Relaxed point defects in Hf3Se2S4 (C2/m)

Each is one defect in a periodic cell, named by the atoms that it adds and removes. Nearby atoms may have rearranged, and its site needn't be the most stable one. Unless it was free, the lattice is the bulk crystal's, which may come from another functional.

S in place of one Hf atom (Hf17S25Se12, charge -1, atomic moments summing to 0.7 μB), loosely relaxed in r2SCAN+rVV10:
54
Lattice="0 -11.0072 0 9.533 -5.5036 0.0858 0.073 0 12.0765" pbc="T T T"
Hf 6.389 -14.631 0.108
Hf 9.5 -12.941 0.103
Hf 6.333 -10.993 0.088
S 9.53 -5.736 0.535
S 5.194 -12.807 1.44
S 5.253 -9.178 1.424
S 2.108 -7.346 1.438
S 2.108 -3.716 1.368
S 8.572 -7.344 1.484
S 8.339 -14.484 1.618
Se 2.034 -11.124 1.584
Se 8.485 -10.929 1.637
Se 5.293 -5.544 1.644
Se 4.253 -10.997 4.472
Se 1.083 -5.485 4.457
Se 7.443 -5.486 4.523
S 1.103 -9.177 4.634
S 1.096 -1.814 4.645
S 7.452 -12.816 4.687
S 7.47 -9.171 4.689
S 4.276 -7.314 4.668
S 4.286 -3.671 4.664
Hf 9.559 -16.497 6.139
Hf 6.381 -14.621 6.101
Hf 9.553 -12.864 6.106
Hf 6.376 -10.994 6.079
Hf 3.198 -9.126 6.068
Hf 9.561 -9.124 6.138
Hf 6.382 -7.364 6.086
Hf 3.202 -5.49 6.066
Hf 3.197 -1.859 6.058
S 8.482 -14.669 7.524
S 5.292 -12.807 7.488
S 5.304 -9.176 7.485
S 2.117 -7.317 7.458
S 8.471 -7.314 7.529
S 2.131 -3.667 7.468
Se 2.147 -10.996 7.648
Se 8.49 -10.997 7.693
Se 5.328 -5.493 7.67
Se 1.174 -5.597 10.44
Se 4.32 -11.005 10.501
S 1.226 -1.979 10.546
S 7.486 -12.834 10.736
S 1.123 -9.181 10.736
S 7.492 -9.194 10.705
S 4.327 -7.356 10.684
Se 7.53 -5.489 10.665
S 4.373 -3.761 10.661
Hf 0.155 -3.715 11.894
Hf 3.246 -1.963 11.933
Hf 3.146 -9.147 12.036
Hf 6.44 -7.331 12.053
Hf 3.266 -5.543 12.099

Hf in place of one Se atom (Hf19S24Se11, charge +6), loosely relaxed in r2SCAN+rVV10:
54
Lattice="0 -11.0072 0 9.533 -5.5036 0.0858 0.073 0 12.0765" pbc="T T T"
Hf 6.403 -14.641 0.203
Hf 6.403 -7.389 0.232
Hf 3.183 -5.51 0.198
S 5.154 -12.797 1.408
S 5.141 -9.236 1.396
S 2.162 -7.51 1.402
S 2.175 -3.521 1.415
S 8.636 -14.806 1.454
S 8.631 -7.205 1.458
Se 8.501 -11.019 1.651
Se 5.326 -5.507 1.759
Hf 1.959 -10.999 3.339
Se 4.199 -11.013 4.355
Se 1.054 -5.495 4.441
Se 7.492 -5.494 4.528
S 1.083 -9.217 4.562
S 4.246 -7.371 4.649
S 1.092 -1.783 4.579
S 7.44 -12.808 4.686
S 7.457 -9.211 4.674
S 4.259 -3.63 4.658
Hf 6.359 -7.355 6.029
Hf 3.217 -5.501 6.011
Hf 6.356 -14.652 6.069
Hf 6.445 -11.001 6.122
Hf 9.496 -9.209 6.149
Hf 9.49 -12.784 6.156
Hf 3.236 -9.061 6.223
Hf 3.242 -1.94 6.219
Hf 9.42 -5.493 6.353
S 5.317 -12.8 7.508
S 5.319 -9.201 7.492
S 2.073 -7.315 7.46
S 2.078 -3.69 7.46
S 8.474 -14.621 7.565
Se 2.135 -11.005 7.641
S 8.46 -7.38 7.552
Se 5.308 -5.51 7.641
Se 8.47 -11.005 7.762
Se 4.324 -11.014 10.465
Se 1.235 -5.501 10.532
Se 7.336 -5.52 10.498
S 1.192 -9.199 10.605
S 1.196 -1.812 10.623
S 4.473 -7.155 10.669
S 4.455 -3.852 10.657
S 7.507 -12.894 10.767
S 7.522 -9.135 10.779
Hf 3.393 -8.947 11.766
Hf 9.435 -5.507 11.818
Hf 3.398 -2.073 11.781
Hf 0.101 -7.363 12.034
Hf 6.475 -11.011 12.096
Hf 0.101 -3.654 12.061
